Relaxed structures from a DFT study of As on Ga's site at the As core of the 90° Shockley partial in GaAs (F-43m)

They can include metastable forms and reference structures, such as a clean host or a free molecule. Learned potentials proposed many of the starting structures, and made any amorphous part.

The defect in the dipole's cell (As289Ga287, charge +2), relaxed in r2SCAN:
576
Lattice="19.6274 -19.6999 0.0151 21.968 19.6999 -0.0305 0 0 16.0337" pbc="T T T"
Ga 22.729 -15.992 0.009
As 15.695 -13.525 0.009
As 22.628 -13.538 0.006
Ga 18.017 -12.704 0.01
As 10.992 -10.235 0.02
As 17.976 -10.246 0.007
Ga 20.295 -9.434 0.005
As 20.322 -6.977 0.005
As 27.201 -6.993 0
Ga 22.638 -6.161 0.002
Ga 29.504 -6.207 0.018
Ga 8.598 -6.122 0.016
Ga 15.709 -6.138 0
As 8.507 -3.663 0.016
As 22.747 -3.703 0
As 29.558 -3.747 0.01
Ga 3.812 -2.87 0.012
Ga 18.187 -2.869 0.001
Ga 25.062 -2.886 -0.007
As 18.521 -0.424 0.001
Ga 1.114 0.419 0.014
As 35.481 2.826 -0.003
As 21.128 2.872 -0.005
As 14.351 3 -0.007
Ga 23.453 3.713 -0.007
Ga 37.79 3.719 -0.015
Ga 16.637 3.753 -0.003
As 16.707 6.187 0.005
As 23.575 6.165 -0.003
As 30.644 6.18 0.032
Ga 19 6.993 -0.003
Ga 25.9 6.982 0.001
Ga 33.012 6.986 -0.004
As 12.133 9.41 -0.012
As 19.021 9.439 0.002
As 25.943 9.439 -0.002
Ga 14.429 10.204 0.025
Ga 21.317 10.266 -0.007
Ga 28.267 10.26 0.01
As 21.28 12.72 -0.011
As 28.248 12.723 -0.007
Ga 16.689 13.462 -0.01
Ga 23.582 13.543 -0.014
As 23.475 15.998 -0.024
Ga 18.854 16.796 -0.021
As 3.459 -0.418 0.068
Ga 7.901 0.412 0.063
As 30.6 3.622 0.084
As 14.404 12.644 0.067
Ga 31.87 -3.031 0.214
Ga 13.891 0.618 0.255
As 32.435 -0.637 0.731
Ga 11.63 0.613 1.318
As 34.729 -0.615 1.744
Ga 12.18 -6.056 1.946
As 12.237 -3.572 1.858
As 28.77 -0.48 1.942
Ga 24.304 0.419 1.939
As 10.966 2.931 1.899
Ga 8.704 7.011 1.947
As 16.997 -16.815 2.012
Ga 19.3 -15.981 2.015
As 19.179 -13.53 2.012
As 26.047 -13.505 1.989
Ga 14.503 -12.728 2.018
Ga 21.484 -12.711 2.009
As 14.478 -10.252 2.01
As 21.444 -10.258 2.006
As 28.308 -10.259 1.99
Ga 30.616 -9.51 2.002
Ga 9.821 -9.39 2.032
Ga 16.814 -9.428 2.014
Ga 23.745 -9.435 2.007
As 30.606 -7.082 2.008
As 16.844 -6.962 2.019
As 23.769 -6.983 2.005
As 9.829 -6.9 2.015
Ga 19.181 -6.153 2.012
Ga 26.073 -6.181 2.001
As 5.025 -3.674 2.024
As 19.301 -3.693 2.017
As 26.159 -3.723 1.997
Ga 35.109 -3.039 2.008
Ga 21.636 -2.863 2.003
Ga 28.463 -2.944 2.011
Ga 14.678 -2.818 1.981
As 21.954 -0.414 1.985
Ga 17.487 0.422 2.026
Ga 39.284 0.433 1.97
As 4.241 2.872 1.998
As 17.708 2.874 2.003
As 24.598 2.868 1.993
Ga 34.242 3.613 2
Ga 20.012 3.704 2.003
Ga 26.954 3.676 2.031
Ga 6.493 3.757 1.96
Ga 13.21 3.821 1.973
As 27.077 6.139 1.999
As 34.128 6.096 2.003
As 13.268 6.238 2.002
As 20.123 6.157 2.002
Ga 15.573 6.985 2.01
Ga 22.429 6.991 2.003
As 15.58 9.42 2.025
As 22.469 9.447 2
As 29.466 9.428 2.009
Ga 17.869 10.24 2.007
Ga 24.781 10.273 2.001
As 17.832 12.688 2.007
As 24.76 12.732 1.994
Ga 20.117 13.523 1.995
Ga 27.077 13.564 2
As 20.008 15.977 1.984
Ga 22.288 16.814 1.979
As 21.971 19.272 1.981
Ga 32.891 -6.308 2.114
Ga 7.345 -2.803 2.061
As 15.189 -0.403 2.063
Ga 4.644 0.427 2.06
Ga 29.419 6.942 2.072
As 32.857 -3.874 2.239
As 7.031 -0.349 2.2
As 31.787 2.767 2.186
Ga 31.016 0.375 2.441
As 11.755 -0.368 3.654
Ga 11.179 -2.762 3.916
As 38.085 -0.429 3.912
Ga 27.633 0.396 3.903
Ga 35.704 0.414 3.88
Ga 9.858 3.806 3.93
As 9.847 6.234 3.944
As 20.446 -16.823 4.018
Ga 22.735 -15.99 4.018
As 15.69 -13.538 4.018
As 22.623 -13.542 4.014
Ga 18.013 -12.713 4.015
Ga 24.912 -12.72 4.008
As 10.986 -10.257 4.028
As 17.978 -10.256 4.013
As 24.868 -10.276 4.008
Ga 27.162 -9.481 3.999
Ga 13.312 -9.385 4.006
Ga 20.297 -9.439 4.011
As 20.33 -6.982 4.01
As 27.158 -7.047 4.006
As 13.326 -6.898 3.984
Ga 29.467 -6.338 4.011
Ga 22.642 -6.156 4.007
Ga 15.684 -6.111 4.02
Ga 8.672 -6.011 4.027
As 29.457 -3.921 4
As 36.238 -3.767 4.032
As 22.756 -3.7 4.003
As 15.775 -3.644 4.03
As 8.696 -3.503 4.029
Ga 3.787 -2.882 4.017
Ga 18.157 -2.852 4.018
Ga 25.07 -2.882 3.999
As 3.452 -0.427 4.016
As 25.335 -0.426 3.974
Ga 1.133 0.424 3.994
Ga 20.857 0.422 4.022
As 28.138 2.823 4.023
As 14.285 2.877 3.961
As 21.136 2.872 4.006
As 35.435 2.859 4.004
As 7.575 2.993 3.988
Ga 16.579 3.691 4.003
Ga 23.463 3.706 4.006
Ga 37.776 3.705 3.981
As 16.679 6.143 4.013
As 23.589 6.166 4
Ga 12.137 7.018 4.004
Ga 18.978 6.965 4.006
Ga 25.917 6.992 4.006
Ga 32.95 6.955 4.015
As 12.129 9.444 4.01
As 19.009 9.416 4.007
As 25.966 9.459 4
Ga 14.438 10.194 4.038
Ga 21.306 10.253 4.005
Ga 28.297 10.296 4.011
As 21.271 12.708 4
As 28.306 12.78 3.996
Ga 16.688 13.481 4.018
Ga 23.572 13.532 3.996
As 23.457 15.986 3.986
Ga 18.854 16.817 3.98
As 18.506 -0.407 4.07
Ga 14.056 0.411 4.054
Ga 30.547 3.625 4.144
As 30.603 6.103 4.081
As 14.422 12.624 4.079
Ga 31.667 -3.048 4.238
Ga 8.06 0.607 4.272
As 31.148 -0.636 4.766
Ga 10.317 0.605 5.343
As 28.846 -0.623 5.761
As 34.78 -0.479 5.925
Ga 39.256 0.421 5.928
As 10.941 2.926 5.911
As 16.97 -16.823 6.019
Ga 19.282 -15.992 6.021
As 19.168 -13.539 6.022
As 26.047 -13.504 6.024
Ga 14.518 -12.696 6.019
Ga 21.476 -12.72 6.02
As 21.436 -10.266 6.018
As 28.31 -10.26 6.003
As 14.49 -10.231 6.006
Ga 30.611 -9.484 6.03
Ga 9.818 -9.393 6.031
Ga 16.823 -9.421 6.015
Ga 23.737 -9.444 6.01
As 30.603 -7.054 6.038
As 16.857 -6.962 6.01
As 23.756 -6.995 6.013
As 9.829 -6.904 6.028
Ga 19.19 -6.152 6.012
Ga 26.06 -6.206 6.011
Ga 12.176 -6.057 6.008
As 26.125 -3.759 6.011
As 5.002 -3.702 6.013
As 19.313 -3.696 6.009
As 12.227 -3.568 6.005
Ga 28.423 -3.03 5.985
Ga 21.649 -2.865 6.009
Ga 35.08 -2.945 6.017
Ga 7.311 -2.825 6.014
As 21.975 -0.417 6.016
Ga 4.481 0.425 6.045
Ga 24.294 0.438 5.998
As 4.237 2.881 6.01
As 17.688 2.867 6.012
As 24.612 2.883 6.008
Ga 13.23 3.722 5.972
Ga 20.003 3.693 6.008
Ga 26.967 3.701 6.004
Ga 34.239 3.698 6.037
Ga 6.502 3.759 6.019
As 20.119 6.15 6.009
As 13.256 6.167 5.992
As 27.073 6.16 6.013
As 34.162 6.158 6.013
Ga 8.71 7.003 5.966
Ga 15.553 6.963 6.018
Ga 22.429 6.98 6.005
As 15.573 9.404 6.039
As 22.466 9.437 6.006
As 29.457 9.45 6.022
Ga 17.867 10.223 6.011
Ga 24.78 10.259 6.005
As 17.839 12.668 6.01
As 24.751 12.717 5.998
Ga 20.116 13.529 6.001
Ga 27.067 13.542 5.995
As 20.007 15.988 5.989
Ga 22.289 16.824 5.988
As 21.981 19.284 5.962
Ga 32.897 -6.29 6.091
Ga 14.639 -2.788 6.057
As 6.769 -0.41 6.096
Ga 17.322 0.424 6.07
As 31.911 2.827 6.147
Ga 29.413 6.977 6.055
As 32.865 -3.852 6.171
As 14.928 -0.337 6.197
Ga 32.553 0.443 6.455
As 10.192 -0.396 7.659
Ga 10.822 -2.788 7.916
As 25.499 -0.422 7.938
Ga 27.89 0.417 7.897
Ga 35.934 0.392 7.88
Ga 9.872 3.775 7.93
As 20.44 -16.825 8.025
Ga 22.73 -15.992 8.027
As 15.686 -13.528 8.026
As 22.629 -13.537 8.023
Ga 18.01 -12.706 8.027
Ga 24.91 -12.678 8.016
As 10.984 -10.25 8.037
As 17.974 -10.247 8.024
As 24.882 -10.236 8.016
Ga 13.319 -9.414 8.014
Ga 20.295 -9.432 8.022
Ga 27.185 -9.439 8.006
As 20.326 -6.974 8.022
As 27.202 -6.991 8.017
As 13.356 -6.942 7.991
Ga 22.643 -6.153 8.019
Ga 29.505 -6.203 8.035
Ga 8.597 -6.121 8.032
Ga 15.706 -6.141 8.017
As 36.228 -3.793 8.004
As 8.506 -3.663 8.034
As 15.828 -3.685 8.013
As 22.761 -3.692 8.017
As 29.561 -3.743 8.028
Ga 3.813 -2.871 8.029
Ga 18.188 -2.87 8.018
Ga 25.08 -2.866 8.01
As 18.524 -0.425 8.017
As 38.229 -0.436 7.963
Ga 1.114 0.419 8.031
Ga 20.845 0.425 8
As 35.447 2.829 8.018
As 7.628 2.884 8
As 21.135 2.872 8.011
As 28.18 2.857 7.981
As 14.349 3 8.009
Ga 23.465 3.711 8.008
Ga 37.763 3.716 8.003
Ga 16.634 3.754 8.014
As 30.603 6.107 8.046
As 9.841 6.206 7.964
As 16.706 6.187 8.022
As 23.577 6.165 8.013
Ga 12.139 6.981 7.995
Ga 19 6.994 8.014
Ga 25.904 6.981 8.016
Ga 32.94 6.964 8.015
As 12.133 9.411 8.004
As 19.021 9.44 8.019
As 25.945 9.44 8.014
Ga 14.428 10.207 8.042
Ga 21.317 10.267 8.01
Ga 28.269 10.263 8.025
As 21.28 12.721 8.006
As 28.247 12.726 8.009
Ga 16.687 13.464 8.007
Ga 23.583 13.544 8.003
As 23.475 15.999 7.993
Ga 18.85 16.799 7.995
As 3.461 -0.418 8.084
Ga 7.901 0.412 8.082
Ga 30.58 3.623 8.102
As 14.403 12.647 8.084
Ga 31.87 -3.015 8.232
Ga 13.89 0.618 8.273
As 32.429 -0.622 8.741
Ga 11.63 0.613 9.337
As 34.724 -0.615 9.755
As 12.238 -3.572 9.873
Ga 24.317 0.426 9.947
As 10.966 2.932 9.917
As 16.991 -16.815 10.022
Ga 19.297 -15.981 10.029
As 19.178 -13.531 10.026
As 26.048 -13.505 10.006
Ga 14.481 -12.738 10.03
Ga 21.483 -12.711 10.024
As 14.472 -10.259 10.025
As 21.444 -10.258 10.022
As 28.308 -10.259 10.006
Ga 30.616 -9.509 10.018
Ga 9.818 -9.388 10.043
Ga 16.808 -9.431 10.03
Ga 23.745 -9.433 10.023
As 30.606 -7.081 10.024
As 16.843 -6.964 10.035
As 23.77 -6.981 10.021
As 9.829 -6.899 10.032
Ga 19.18 -6.153 10.028
Ga 26.074 -6.177 10.018
Ga 12.179 -6.056 9.961
As 5.025 -3.674 10.042
As 19.304 -3.692 10.033
As 26.163 -3.719 10.015
Ga 35.105 -3.036 10.024
Ga 21.64 -2.86 10.017
Ga 28.466 -2.937 10.029
Ga 14.678 -2.817 9.997
As 28.786 -0.476 9.964
As 21.963 -0.411 9.998
Ga 17.486 0.421 10.04
Ga 39.281 0.433 9.983
As 4.241 2.872 10.015
As 17.706 2.874 10.018
As 24.627 2.873 10.001
Ga 34.16 3.582 10.022
Ga 20.009 3.704 10.014
Ga 26.996 3.675 10.005
Ga 6.493 3.757 9.978
Ga 13.209 3.822 9.99
As 27.083 6.142 10.014
As 34.107 6.079 10.007
As 13.269 6.239 10.02
As 20.123 6.157 10.018
Ga 8.705 7.011 9.964
Ga 15.573 6.986 10.027
Ga 22.43 6.991 10.017
Ga 29.427 6.953 10.045
As 15.579 9.421 10.042
As 22.469 9.448 10.016
As 29.462 9.436 10.028
Ga 17.869 10.242 10.024
Ga 24.782 10.273 10.015
As 17.831 12.689 10.022
As 24.76 12.733 10.011
Ga 20.116 13.524 10.012
Ga 27.078 13.565 10.017
As 20.006 15.978 9.999
Ga 22.287 16.815 9.995
As 21.969 19.273 9.997
Ga 32.889 -6.302 10.132
Ga 7.345 -2.802 10.078
As 15.19 -0.403 10.078
Ga 4.645 0.426 10.077
As 7.03 -0.348 10.218
As 31.708 2.772 10.162
As 32.852 -3.868 10.257
Ga 31.028 0.396 10.471
As 11.757 -0.368 11.67
Ga 11.18 -2.761 11.931
As 38.083 -0.429 11.928
Ga 27.633 0.397 11.915
Ga 35.7 0.412 11.889
Ga 9.857 3.806 11.947
As 20.446 -16.823 12.031
Ga 22.735 -15.99 12.034
As 15.689 -13.539 12.026
As 22.623 -13.542 12.029
Ga 18.013 -12.713 12.028
Ga 24.913 -12.72 12.024
As 10.986 -10.257 12.04
As 17.978 -10.256 12.028
As 24.868 -10.275 12.024
Ga 27.163 -9.48 12.015
Ga 13.313 -9.385 12.02
Ga 20.297 -9.439 12.027
As 20.329 -6.983 12.026
As 27.16 -7.046 12.021
As 13.326 -6.898 12
Ga 29.468 -6.336 12.027
Ga 22.642 -6.156 12.023
Ga 15.684 -6.111 12.036
Ga 8.672 -6.01 12.042
As 29.46 -3.919 12.017
As 36.238 -3.767 12.046
As 22.756 -3.7 12.019
As 15.776 -3.644 12.046
As 8.697 -3.502 12.046
Ga 3.787 -2.882 12.034
Ga 18.157 -2.851 12.032
Ga 25.069 -2.882 12.015
As 3.451 -0.427 12.033
As 25.335 -0.426 11.988
Ga 1.132 0.424 12.01
Ga 20.857 0.422 12.031
As 28.129 2.827 12.037
As 14.285 2.877 11.977
As 21.135 2.872 12.014
As 35.433 2.858 12
As 7.575 2.994 12.005
Ga 16.579 3.691 12.018
Ga 23.462 3.706 11.998
Ga 37.775 3.705 11.99
As 16.679 6.143 12.029
As 9.847 6.234 11.961
As 23.589 6.166 12.015
Ga 12.137 7.019 12.021
Ga 18.978 6.965 12.021
Ga 25.917 6.993 12.011
Ga 32.951 6.955 12.016
As 12.129 9.444 12.026
As 19.009 9.416 12.023
As 25.966 9.46 12.016
Ga 21.306 10.253 12.02
Ga 28.296 10.298 12.023
As 21.271 12.707 12.015
As 28.306 12.781 12.016
Ga 16.688 13.481 12.034
Ga 23.572 13.532 12.012
As 23.457 15.986 12.002
Ga 18.854 16.817 11.996
As 18.506 -0.407 12.084
Ga 14.057 0.41 12.069
Ga 30.531 3.639 12.124
As 30.601 6.112 12.078
Ga 14.438 10.194 12.054
As 14.422 12.624 12.094
Ga 31.668 -3.042 12.262
Ga 8.061 0.607 12.292
As 31.144 -0.63 12.799
Ga 10.315 0.605 13.355
As 28.835 -0.627 13.777
As 34.789 -0.48 13.942
Ga 39.258 0.421 13.942
As 10.942 2.925 13.928
As 16.974 -16.823 14.028
Ga 19.285 -15.992 14.034
As 19.169 -13.539 14.036
As 26.047 -13.503 14.041
Ga 14.537 -12.689 14.031
Ga 21.476 -12.721 14.035
As 21.435 -10.267 14.034
As 28.31 -10.26 14.019
As 14.495 -10.226 14.021
Ga 30.611 -9.485 14.047
Ga 9.822 -9.393 14.042
Ga 16.828 -9.419 14.03
Ga 23.737 -9.445 14.026
As 16.857 -6.961 14.026
As 23.755 -6.997 14.029
As 9.829 -6.904 14.044
Ga 19.19 -6.152 14.029
Ga 26.06 -6.209 14.027
Ga 12.177 -6.056 14.023
As 26.121 -3.763 14.028
As 5.002 -3.702 14.03
As 19.31 -3.696 14.024
As 12.228 -3.568 14.021
Ga 28.419 -3.035 14.001
Ga 21.644 -2.869 14.024
Ga 35.084 -2.949 14.035
Ga 7.311 -2.825 14.03
As 21.965 -0.42 14.03
Ga 24.281 0.43 14.006
As 4.236 2.88 14.026
As 17.689 2.867 14.027
As 24.578 2.878 14.016
Ga 13.231 3.721 13.988
Ga 20.005 3.692 14.019
Ga 26.918 3.705 13.981
Ga 6.5 3.759 14.035
As 20.119 6.149 14.025
As 13.256 6.166 14.009
As 27.064 6.159 14.029
As 34.18 6.167 14.014
Ga 8.71 7.003 13.982
Ga 15.554 6.962 14.034
Ga 22.428 6.98 14.019
Ga 29.402 6.973 14.034
As 22.466 9.436 14.022
As 29.459 9.449 14.043
Ga 17.867 10.222 14.028
Ga 24.779 10.259 14.019
As 17.839 12.668 14.026
As 24.751 12.717 14.015
Ga 20.116 13.528 14.018
Ga 27.066 13.542 14.013
As 20.008 15.987 14.004
Ga 22.29 16.824 14.005
As 21.982 19.284 13.979
As 30.604 -7.055 14.055
Ga 32.899 -6.294 14.108
Ga 14.639 -2.788 14.072
As 6.767 -0.41 14.113
Ga 4.479 0.424 14.063
Ga 17.324 0.424 14.085
As 31.971 2.829 14.123
Ga 34.307 3.715 14.051
As 15.574 9.403 14.055
As 32.87 -3.857 14.188
As 14.929 -0.337 14.212
Ga 32.561 0.416 14.493
As 10.194 -0.396 15.674
Ga 10.822 -2.787 15.933
Ga 27.837 0.364 15.905
Ga 35.943 0.381 15.901
Ga 9.872 3.774 15.946
As 20.439 -16.824 16.041
Ga 24.909 -12.679 16.033
As 24.881 -10.237 16.033
Ga 13.331 -9.405 16.031
Ga 27.184 -9.44 16.023
As 13.359 -6.936 16.008
As 36.231 -3.795 16.022
As 15.828 -3.682 16.03
As 25.456 -0.446 15.956
As 38.238 -0.438 15.981
Ga 20.842 0.424 16.017
As 28.008 2.805 15.995
As 7.628 2.884 16.016
As 9.841 6.206 15.981
Ga 12.139 6.981 16.011
